Relaxed structures: P-3m1 Ge2As2Te5(0001) on Pnma BaCu2Se2(100)

6 cells of Ge2As2Te5(0001) on 2 of BaCu2Se2(100), with [11-20] along [010]; the film is strained by +1.6% and +0.7% in the plane and −0.7% along its normal. The learned potential PET-MAD placed the film on the substrate, for up to three pairs of terminations. DFT then relaxed up to 6 Å on each side of the interface, with the rest of the substrate held and the rest of the film rigid, and the same atoms of each slab alone.

The interface (24 As, 20 Ba, 40 Cu, 24 Ge, 40 Se and 60 Te atoms), relaxed in r2SCAN+rVV10:
208
Lattice="4.1754 0 0 0 21.5032 0 0 0 69.12" pbc="T T F"
Se 3.13 4.969 6.802
Se 3.13 15.721 6.802
Ba 1.041 7.089 7.636
Ba 1.041 17.84 7.636
Ba 3.131 2.05 7.913
Ba 3.131 12.801 7.913
Se 1.044 10.358 8.367
Se 1.044 21.11 8.367
Cu 3.12 4.954 9.231
Cu 3.12 15.706 9.231
Cu 3.131 9.573 9.432
Cu 3.131 20.325 9.432
Se 1.044 3.571 9.934
Se 1.044 14.322 9.934
Se 3.131 7.217 10.255
Se 3.131 17.969 10.255
Cu 1.043 1.117 10.519
Cu 1.043 11.869 10.519
Cu 1.039 5.888 10.828
Cu 1.039 16.64 10.828
Se 3.13 0.394 11.533
Se 3.13 11.146 11.533
Ba 1.044 8.845 12.344
Ba 1.044 19.597 12.344
Ba 3.131 3.469 12.507
Ba 3.131 14.221 12.507
Se 1.044 5.796 13.289
Se 1.044 16.548 13.289
Cu 3.131 0.466 14.064
Cu 3.131 11.217 14.064
Cu 3.131 6.573 14.28
Cu 3.131 17.325 14.28
Se 1.044 1.822 14.597
Se 1.044 12.573 14.597
Se 3.131 8.93 15.009
Se 3.131 19.681 15.009
Cu 1.044 4.179 15.326
Cu 1.044 14.93 15.326
Cu 1.044 10.286 15.542
Cu 1.044 21.037 15.542
Se 3.131 4.955 16.317
Se 3.131 15.707 16.317
Ba 1.044 7.282 17.099
Ba 1.044 18.034 17.099
Ba 3.131 1.906 17.262
Ba 3.131 12.658 17.262
Se 1.044 10.331 18.044
Se 1.044 21.083 18.044
Cu 3.131 4.91 18.819
Cu 3.131 15.662 18.819
Cu 3.131 9.554 19.035
Cu 3.131 20.306 19.035
Se 1.044 3.554 19.352
Se 1.044 14.306 19.352
Se 3.131 7.198 19.764
Se 3.131 17.949 19.764
Cu 1.044 1.197 20.082
Cu 1.044 11.949 20.082
Cu 1.044 5.842 20.298
Cu 1.044 16.593 20.298
Se 3.131 0.42 21.072
Se 3.131 11.172 21.072
Ba 1.044 8.845 21.854
Ba 1.044 19.597 21.854
Ba 3.131 3.469 22.018
Ba 3.131 14.221 22.018
Se 1.044 5.796 22.8
Se 1.044 16.548 22.8
Cu 3.131 0.466 23.574
Cu 3.131 11.217 23.574
Cu 3.131 6.573 23.79
Cu 3.131 17.325 23.79
Se 1.044 1.822 24.108
Se 1.044 12.573 24.108
Se 3.131 8.93 24.52
Se 3.131 19.681 24.52
Cu 1.059 4.145 24.808
Cu 1.026 14.909 24.813
Cu 1.05 10.265 25.037
Cu 1.041 21.006 24.975
Se 3.147 4.912 25.717
Se 3.111 15.684 25.739
Ba 1.07 7.21 26.567
Ba 1.007 17.985 26.618
Ba 3.108 1.846 26.738
Ba 3.159 12.627 26.728
Se 1.081 10.31 27.822
Se 1.008 21.085 27.909
Cu 3.164 4.793 28.217
Cu 3.098 15.55 28.246
Cu 3.169 9.343 28.456
Cu 3.095 20.119 28.53
Se 1.07 3.494 28.621
Se 1.023 14.255 28.663
Se 3.175 7.045 29.147
Se 3.062 17.807 29.182
Cu 1.069 5.774 29.544
Cu 1.219 12.035 29.486
Cu 0.872 1.329 29.578
Cu 0.999 16.53 29.63
Te 4.031 1.481 31.877
Te 4.021 8.798 31.888
Te 1.912 12.255 31.903
Te 4.065 15.936 31.924
Te 1.873 19.546 31.868
Te 1.822 5.206 31.967
As 3.912 10.991 33.441
As 3.787 18.272 33.4
As 1.645 0.22 33.477
As 4.044 3.936 33.498
As 1.709 7.526 33.46
As 1.634 14.711 33.554
Te 1.867 2.838 35.312
Te 4.006 6.368 35.268
Te 1.923 9.984 35.322
Te 4.021 13.577 35.333
Te 1.916 17.131 35.258
Te 3.991 20.719 35.324
Ge 3.839 1.6 37.013
Ge 1.751 5.184 37.013
Ge 3.839 8.768 37.013
Ge 1.751 12.352 37.013
Ge 3.839 15.936 37.013
Ge 1.751 19.52 37.013
Te 1.926 0.416 38.776
Te 4.014 4 38.776
Te 1.926 7.584 38.776
Te 4.014 11.168 38.776
Te 1.926 14.752 38.776
Te 4.014 18.336 38.776
Ge 1.749 2.796 40.54
Ge 3.837 6.38 40.54
Ge 1.749 9.964 40.54
Ge 3.837 13.548 40.54
Ge 1.749 17.132 40.54
Ge 3.837 20.715 40.54
Te 3.985 1.613 42.225
Te 1.897 5.197 42.225
Te 3.985 8.781 42.225
Te 1.897 12.365 42.225
Te 3.985 15.949 42.225
Te 1.897 19.533 42.225
As 1.727 0.433 44.086
As 3.814 4.017 44.086
As 1.727 7.601 44.086
As 3.814 11.184 44.086
As 1.727 14.768 44.086
As 3.814 18.352 44.086
Te 1.883 2.817 45.601
Te 3.971 6.401 45.601
Te 1.883 9.985 45.601
Te 3.971 13.568 45.601
Te 1.883 17.152 45.601
Te 3.971 20.736 45.601
Te 3.974 1.59 48.699
Te 1.886 5.174 48.699
Te 3.974 8.758 48.699
Te 1.886 12.342 48.699
Te 3.974 15.926 48.699
Te 1.886 19.51 48.699
As 1.722 0.375 50.219
As 3.809 3.959 50.219
As 1.722 7.543 50.219
As 3.809 11.127 50.219
As 1.722 14.711 50.219
As 3.809 18.294 50.219
Te 1.9 2.801 52.089
Te 3.988 6.385 52.089
Te 1.9 9.969 52.089
Te 3.988 13.552 52.089
Te 1.9 17.136 52.089
Te 3.988 20.72 52.089
Ge 3.839 1.6 53.774
Ge 1.751 5.184 53.774
Ge 3.839 8.768 53.774
Ge 1.751 12.352 53.774
Ge 3.839 15.936 53.774
Ge 1.751 19.52 53.774
Te 1.926 0.416 55.537
Te 4.014 4 55.537
Te 1.926 7.584 55.537
Te 4.014 11.168 55.537
Te 1.926 14.752 55.537
Te 4.014 18.336 55.537
Ge 1.749 2.796 57.301
Ge 3.837 6.38 57.301
Ge 1.749 9.964 57.301
Ge 3.837 13.548 57.301
Ge 1.749 17.132 57.301
Ge 3.837 20.715 57.301
Te 3.992 1.624 58.982
Te 1.905 5.207 58.982
Te 3.992 8.791 58.982
Te 1.905 12.375 58.982
Te 3.992 15.959 58.982
Te 1.905 19.543 58.982
As 1.73 0.449 60.806
As 3.817 4.033 60.806
As 1.73 7.616 60.806
As 3.817 11.2 60.806
As 1.73 14.784 60.806
As 3.817 18.368 60.806
Te 1.902 2.83 62.348
Te 3.989 6.414 62.348
Te 1.902 9.998 62.348
Te 3.989 13.581 62.348
Te 1.902 17.165 62.348
Te 3.989 20.749 62.348

The strained slab of P-3m1 Ge2As2Te5(0001) alone (24 As, 24 Ge and 60 Te atoms), relaxed in r2SCAN+rVV10:
108
Lattice="4.1754 0 0 0 21.5032 0 0 0 44.8" pbc="T T F"
Te 4.021 1.599 7.179
Te 1.933 5.182 7.176
Te 4.021 8.765 7.179
Te 1.933 12.35 7.179
Te 4.021 15.934 7.177
Te 1.933 19.517 7.179
As 1.713 0.338 8.708
As 3.8 3.924 8.707
As 1.712 7.505 8.708
As 3.8 11.09 8.708
As 1.713 14.675 8.708
As 3.8 18.257 8.708
Te 1.937 2.812 10.557
Te 4.024 6.396 10.558
Te 1.937 9.979 10.558
Te 4.024 13.564 10.558
Te 1.937 17.147 10.558
Te 4.024 20.731 10.558
Ge 3.853 1.602 12.259
Ge 1.766 5.185 12.259
Ge 3.853 8.769 12.259
Ge 1.766 12.353 12.259
Ge 3.853 15.937 12.259
Ge 1.766 19.521 12.259
Te 1.941 0.418 14.022
Te 4.029 4.002 14.022
Te 1.941 7.585 14.022
Te 4.029 11.169 14.022
Te 1.941 14.753 14.022
Te 4.029 18.337 14.022
Ge 1.764 2.798 15.786
Ge 3.852 6.381 15.786
Ge 1.764 9.965 15.786
Ge 3.852 13.549 15.786
Ge 1.764 17.133 15.786
Ge 3.852 20.717 15.786
Te 4 1.615 17.471
Te 1.912 5.199 17.471
Te 4 8.783 17.471
Te 1.912 12.366 17.471
Te 4 15.95 17.471
Te 1.912 19.534 17.471
As 1.742 0.434 19.331
As 3.829 4.018 19.331
As 1.742 7.602 19.331
As 3.829 11.186 19.331
As 1.742 14.77 19.331
As 3.829 18.354 19.331
Te 1.898 2.818 20.847
Te 3.986 6.402 20.847
Te 1.898 9.986 20.847
Te 3.986 13.57 20.847
Te 1.898 17.154 20.847
Te 3.986 20.738 20.847
Te 3.988 1.592 23.945
Te 1.901 5.176 23.945
Te 3.988 8.759 23.945
Te 1.901 12.343 23.945
Te 3.988 15.927 23.945
Te 1.901 19.511 23.945
As 1.736 0.377 25.465
As 3.824 3.961 25.465
As 1.736 7.544 25.465
As 3.824 11.128 25.465
As 1.736 14.712 25.465
As 3.824 18.296 25.465
Te 1.915 2.802 27.334
Te 4.003 6.386 27.334
Te 1.915 9.97 27.334
Te 4.003 13.554 27.334
Te 1.915 17.138 27.334
Te 4.003 20.721 27.334
Ge 3.853 1.602 29.02
Ge 1.766 5.185 29.02
Ge 3.853 8.769 29.02
Ge 1.766 12.353 29.02
Ge 3.853 15.937 29.02
Ge 1.766 19.521 29.02
Te 1.941 0.418 30.783
Te 4.029 4.002 30.783
Te 1.941 7.585 30.783
Te 4.029 11.169 30.783
Te 1.941 14.753 30.783
Te 4.029 18.337 30.783
Ge 1.764 2.798 32.547
Ge 3.852 6.381 32.547
Ge 1.764 9.965 32.547
Ge 3.852 13.549 32.547
Ge 1.764 17.133 32.547
Ge 3.852 20.717 32.547
Te 4.007 1.625 34.228
Te 1.92 5.209 34.228
Te 4.007 8.793 34.228
Te 1.92 12.377 34.228
Te 4.007 15.961 34.228
Te 1.92 19.544 34.228
As 1.745 0.45 36.051
As 3.832 4.034 36.051
As 1.745 7.618 36.051
As 3.832 11.202 36.051
As 1.745 14.786 36.051
As 3.832 18.369 36.051
Te 1.917 2.831 37.594
Te 4.004 6.415 37.594
Te 1.917 9.999 37.594
Te 4.004 13.583 37.594
Te 1.917 17.167 37.594
Te 4.004 20.75 37.594

The interface (24 As, 20 Ba, 40 Cu, 24 Ge, 40 Se and 60 Te atoms), relaxed in r2SCAN+rVV10:
208
Lattice="4.1754 0 0 0 21.5032 0 0 0 69.12" pbc="T T F"
Ba 3.128 3.75 6.581
Ba 3.128 14.502 6.581
Se 1.042 5.989 6.876
Se 1.042 16.741 6.876
Cu 3.128 7.029 7.371
Cu 3.128 17.78 7.371
Cu 3.134 0.567 8.072
Se 1.043 1.842 8.126
Cu 3.134 11.319 8.072
Se 1.043 12.594 8.126
Se 3.13 9.015 8.63
Se 3.13 19.766 8.63
Cu 1.041 4.359 8.912
Cu 1.041 15.11 8.912
Cu 1.045 10.213 9.196
Cu 1.045 20.964 9.196
Se 3.13 4.92 9.982
Se 3.13 15.671 9.982
Ba 1.041 7.297 10.652
Ba 1.041 18.049 10.652
Ba 3.131 1.909 11.021
Ba 3.131 12.661 11.021
Se 1.044 10.331 11.685
Se 1.044 21.083 11.685
Cu 3.131 4.91 12.46
Cu 3.131 15.662 12.46
Cu 3.131 9.554 12.676
Cu 3.131 20.306 12.676
Se 1.044 3.554 12.993
Se 1.044 14.306 12.993
Se 3.131 7.198 13.405
Se 3.131 17.949 13.405
Cu 1.044 1.197 13.723
Cu 1.044 11.949 13.723
Cu 1.044 5.842 13.939
Cu 1.044 16.593 13.939
Se 3.131 0.42 14.713
Se 3.131 11.172 14.713
Ba 1.044 8.845 15.495
Ba 1.044 19.597 15.495
Ba 3.131 3.469 15.659
Ba 3.131 14.221 15.659
Se 1.044 5.796 16.441
Se 1.044 16.548 16.441
Cu 3.131 0.466 17.215
Cu 3.131 11.217 17.215
Cu 3.131 6.573 17.431
Cu 3.131 17.325 17.431
Se 1.044 1.822 17.749
Se 1.044 12.573 17.749
Se 3.131 8.93 18.16
Se 3.131 19.681 18.16
Cu 1.044 4.179 18.478
Cu 1.044 14.93 18.478
Cu 1.044 10.286 18.694
Cu 1.044 21.037 18.694
Se 3.131 4.955 19.468
Se 3.131 15.707 19.468
Ba 1.044 7.282 20.25
Ba 1.044 18.034 20.25
Ba 3.131 1.906 20.414
Ba 3.131 12.658 20.414
Se 1.044 10.331 21.196
Se 1.044 21.083 21.196
Cu 3.131 4.91 21.971
Cu 3.131 15.662 21.971
Cu 3.131 9.554 22.186
Cu 3.131 20.306 22.186
Se 1.044 3.554 22.504
Se 1.044 14.306 22.504
Se 3.131 7.198 22.916
Se 3.131 17.949 22.916
Cu 1.044 1.197 23.233
Cu 1.044 11.949 23.233
Cu 1.044 5.842 23.449
Cu 1.044 16.593 23.449
Se 3.131 0.419 24.175
Se 3.132 11.162 24.231
Ba 1.044 8.839 24.943
Ba 1.044 19.58 24.884
Ba 3.125 3.459 25.314
Ba 3.138 14.174 25.356
Se 1.036 5.851 25.896
Se 1.051 16.583 25.899
Cu 3.128 0.442 26.68
Cu 3.139 11.181 26.795
Cu 3.124 6.438 26.951
Cu 3.139 17.145 26.975
Se 1.039 1.608 27.206
Se 1.054 12.372 27.351
Se 3.132 19.6 27.697
Se 3.132 8.804 27.844
Cu 1.044 20.844 27.789
Cu 1.045 10.07 27.916
Cu 1.023 3.495 28.601
Cu 1.055 14.4 28.582
Se 3.111 4.534 28.722
Se 3.144 15.459 28.904
Ba 1.044 17.803 29.383
Ba 1.04 6.797 29.457
Te 1.02 1.925 32.033
Te 3.081 12.689 32.092
Te 3.146 19.754 32.076
Te 3.198 5.607 32.186
Te 0.977 9.171 32.164
Te 1.004 16.199 32.331
As 2.898 3.091 33.632
As 0.816 21.126 33.615
As 2.908 10.437 33.654
As 0.781 13.818 33.74
As 0.777 6.847 33.783
As 2.935 17.48 33.777
Te 3.118 0.72 35.41
Te 1.044 4.28 35.488
Te 1.01 11.454 35.512
Te 3.099 15.025 35.542
Te 1.021 18.657 35.548
Te 3.121 7.913 35.573
Ge 0.86 1.919 37.24
Ge 2.947 5.503 37.24
Ge 0.86 9.087 37.24
Ge 2.947 12.671 37.24
Ge 0.86 16.255 37.24
Ge 2.947 19.839 37.24
Te 3.123 3.103 39.002
Te 1.035 6.687 39.002
Te 3.123 10.271 39.002
Te 1.035 13.855 39.002
Te 3.123 17.439 39.002
Te 1.035 21.023 39.002
Ge 2.946 0.724 40.767
Ge 0.858 4.307 40.767
Ge 2.946 7.891 40.767
Ge 0.858 11.475 40.767
Ge 2.946 15.059 40.767
Ge 0.858 18.643 40.767
Te 1.006 1.906 42.451
Te 3.094 5.49 42.451
Te 1.006 9.074 42.451
Te 3.094 12.658 42.451
Te 1.006 16.242 42.451
Te 3.094 19.826 42.451
As 2.923 3.087 44.312
As 0.836 6.671 44.312
As 2.923 10.255 44.312
As 0.836 13.838 44.312
As 2.923 17.422 44.312
As 0.836 21.006 44.312
Te 3.08 0.703 45.827
Te 0.992 4.287 45.827
Te 3.08 7.87 45.827
Te 0.992 11.454 45.827
Te 3.08 15.038 45.827
Te 0.992 18.622 45.827
Te 0.995 1.929 48.925
Te 3.082 5.513 48.925
Te 0.995 9.097 48.925
Te 3.082 12.681 48.925
Te 0.995 16.265 48.925
Te 3.082 19.849 48.925
As 2.918 3.144 50.445
As 0.83 6.728 50.445
As 2.918 10.312 50.445
As 0.83 13.896 50.445
As 2.918 17.48 50.445
As 0.83 21.064 50.445
Te 3.096 0.719 52.315
Te 1.009 4.303 52.315
Te 3.096 7.887 52.315
Te 1.009 11.47 52.315
Te 3.096 15.054 52.315
Te 1.009 18.638 52.315
Ge 0.86 1.919 54
Ge 2.947 5.503 54
Ge 0.86 9.087 54
Ge 2.947 12.671 54
Ge 0.86 16.255 54
Ge 2.947 19.839 54
Te 3.123 3.103 55.763
Te 1.035 6.687 55.763
Te 3.123 10.271 55.763
Te 1.035 13.855 55.763
Te 3.123 17.439 55.763
Te 1.035 21.023 55.763
Ge 2.946 0.724 57.527
Ge 0.858 4.307 57.527
Ge 2.946 7.891 57.527
Ge 0.858 11.475 57.527
Ge 2.946 15.059 57.527
Ge 0.858 18.643 57.527
Te 1.014 1.896 59.208
Te 3.101 5.48 59.208
Te 1.014 9.064 59.208
Te 3.101 12.648 59.208
Te 1.014 16.231 59.208
Te 3.101 19.815 59.208
As 2.926 3.071 61.032
As 0.839 6.655 61.032
As 2.926 10.239 61.032
As 0.839 13.822 61.032
As 2.926 17.406 61.032
As 0.839 20.99 61.032
Te 3.098 0.69 62.575
Te 1.01 4.274 62.575
Te 3.098 7.858 62.575
Te 1.01 11.442 62.575
Te 3.098 15.025 62.575
Te 1.01 18.609 62.575

The interface (24 As, 20 Ba, 40 Cu, 24 Ge, 40 Se and 60 Te atoms), relaxed in r2SCAN+rVV10:
208
Lattice="4.1754 0 0 0 21.5032 0 0 0 69.12" pbc="T T F"
Cu 3.131 0.571 6.826
Cu 3.131 11.322 6.826
Se 1.043 1.733 6.92
Se 1.043 12.485 6.92
Cu 3.126 6.702 7.206
Cu 3.126 17.454 7.206
Se 3.131 8.948 7.388
Se 3.131 19.7 7.388
Cu 1.044 3.889 7.888
Cu 1.044 14.64 7.888
Cu 1.043 10.225 7.977
Cu 1.043 20.977 7.977
Se 3.131 4.876 8.558
Se 3.131 15.627 8.558
Ba 1.04 7.314 9.59
Ba 1.04 18.066 9.59
Ba 3.131 1.835 9.718
Ba 3.131 12.587 9.718
Se 1.044 10.33 10.498
Se 1.044 21.082 10.498
Cu 3.128 4.884 11.237
Cu 3.128 15.636 11.237
Cu 3.131 9.554 11.442
Cu 3.131 20.306 11.442
Se 1.044 3.554 11.759
Se 1.044 14.306 11.759
Se 3.131 7.198 12.171
Se 3.131 17.949 12.171
Cu 1.044 1.197 12.489
Cu 1.044 11.949 12.489
Cu 1.044 5.842 12.705
Cu 1.044 16.593 12.705
Se 3.131 0.42 13.479
Se 3.131 11.172 13.479
Ba 1.044 8.845 14.261
Ba 1.044 19.597 14.261
Ba 3.131 3.469 14.425
Ba 3.131 14.221 14.425
Se 1.044 5.796 15.207
Se 1.044 16.548 15.207
Cu 3.131 0.466 15.982
Cu 3.131 11.217 15.982
Cu 3.131 6.573 16.197
Cu 3.131 17.325 16.197
Se 1.044 1.822 16.515
Se 1.044 12.573 16.515
Se 3.131 8.93 16.927
Se 3.131 19.681 16.927
Cu 1.044 4.179 17.244
Cu 1.044 14.93 17.244
Cu 1.044 10.286 17.46
Cu 1.044 21.037 17.46
Se 3.131 4.955 18.235
Se 3.131 15.707 18.235
Ba 1.044 7.282 19.017
Ba 1.044 18.034 19.017
Ba 3.131 1.906 19.18
Ba 3.131 12.658 19.18
Se 1.044 10.331 19.962
Se 1.044 21.083 19.962
Cu 3.131 4.91 20.737
Cu 3.131 15.662 20.737
Cu 3.131 9.554 20.953
Cu 3.131 20.306 20.953
Se 1.044 3.554 21.27
Se 1.044 14.306 21.27
Se 3.131 7.198 21.682
Se 3.131 17.949 21.682
Cu 1.044 1.197 22
Cu 1.044 11.949 22
Cu 1.044 5.842 22.215
Cu 1.044 16.593 22.215
Se 3.131 0.42 22.99
Se 3.131 11.172 22.99
Ba 1.044 8.845 23.772
Ba 1.044 19.597 23.772
Ba 3.144 3.483 23.93
Ba 3.113 14.219 23.961
Se 1.049 5.789 24.706
Se 1.033 16.545 24.715
Cu 3.173 0.476 25.483
Cu 3.074 11.207 25.505
Cu 3.136 6.46 25.789
Cu 3.121 17.213 25.786
Se 1.082 1.865 25.99
Se 0.989 12.59 26.034
Se 3.09 8.877 26.372
Se 3.154 19.671 26.366
Cu 1.101 4.227 26.814
Cu 0.974 10.267 26.913
Cu 1.003 14.928 26.875
Cu 1.108 21.11 26.972
Se 3.188 4.985 27.852
Se 3.097 15.73 27.855
Ba 1.029 18.143 28.415
Ba 3.216 1.857 28.626
Ba 1.093 7.324 28.569
Ba 2.953 12.542 28.733
Se 0.795 10.293 29.316
Se 1.156 21.155 29.391
Te 1.342 4.425 31.827
Te 3.422 8.003 31.828
Te 3.413 15.222 31.927
Te 1.307 18.754 31.93
Te 3.337 0.926 32.004
Te 1.433 11.796 31.972
As 3.2 5.732 33.372
As 1.167 9.333 33.436
As 1.172 2.13 33.462
As 1.147 16.493 33.454
As 3.195 20.028 33.518
As 3.241 12.995 33.579
Te 1.346 6.858 35.222
Te 3.437 10.397 35.232
Te 3.426 17.603 35.278
Te 1.311 21.171 35.271
Te 3.394 3.272 35.373
Te 1.373 14.034 35.405
Ge 3.262 0.887 37.016
Ge 1.174 4.471 37.016
Ge 3.262 8.054 37.016
Ge 1.174 11.638 37.016
Ge 3.262 15.222 37.016
Ge 1.174 18.806 37.016
Te 1.349 2.071 38.779
Te 3.437 5.654 38.779
Te 1.349 9.238 38.779
Te 3.437 12.822 38.779
Te 1.349 16.406 38.779
Te 3.437 19.99 38.779
Ge 3.26 3.275 40.543
Ge 1.172 6.858 40.543
Ge 3.26 10.442 40.543
Ge 1.172 14.026 40.543
Ge 3.26 17.61 40.543
Ge 1.172 21.194 40.543
Te 3.408 0.873 42.228
Te 1.32 4.457 42.228
Te 3.408 8.041 42.228
Te 1.32 11.625 42.228
Te 3.408 15.209 42.228
Te 1.32 18.793 42.228
As 1.15 2.054 44.088
As 3.238 5.638 44.088
As 1.15 9.222 44.088
As 3.238 12.806 44.088
As 1.15 16.39 44.088
As 3.238 19.973 44.088
Te 3.394 3.254 45.604
Te 1.306 6.838 45.604
Te 3.394 10.422 45.604
Te 1.306 14.005 45.604
Te 3.394 17.589 45.604
Te 1.306 21.173 45.604
Te 3.397 0.896 48.702
Te 1.309 4.48 48.702
Te 3.397 8.064 48.702
Te 1.309 11.648 48.702
Te 3.397 15.232 48.702
Te 1.309 18.816 48.702
As 1.145 2.112 50.221
As 3.232 5.696 50.221
As 1.145 9.279 50.221
As 3.232 12.863 50.221
As 1.145 16.447 50.221
As 3.232 20.031 50.221
Te 3.411 3.27 52.091
Te 1.323 6.854 52.091
Te 3.411 10.438 52.091
Te 1.323 14.021 52.091
Te 3.411 17.605 52.091
Te 1.323 21.189 52.091
Ge 3.262 0.887 53.777
Ge 1.174 4.471 53.777
Ge 3.262 8.054 53.777
Ge 1.174 11.638 53.777
Ge 3.262 15.222 53.777
Ge 1.174 18.806 53.777
Te 1.349 2.071 55.539
Te 3.437 5.654 55.539
Te 1.349 9.238 55.539
Te 3.437 12.822 55.539
Te 1.349 16.406 55.539
Te 3.437 19.99 55.539
Ge 3.26 3.275 57.304
Ge 1.172 6.858 57.304
Ge 3.26 10.442 57.304
Ge 1.172 14.026 57.304
Ge 3.26 17.61 57.304
Ge 1.172 21.194 57.304
Te 3.416 0.863 58.985
Te 1.328 4.447 58.985
Te 3.416 8.031 58.985
Te 1.328 11.615 58.985
Te 3.416 15.199 58.985
Te 1.328 18.782 58.985
As 1.153 2.038 60.808
As 3.24 5.622 60.808
As 1.153 9.206 60.808
As 3.24 12.79 60.808
As 1.153 16.374 60.808
As 3.24 19.957 60.808
Te 3.413 3.241 62.351
Te 1.325 6.825 62.351
Te 3.413 10.409 62.351
Te 1.325 13.992 62.351
Te 3.413 17.576 62.351
Te 1.325 21.16 62.351
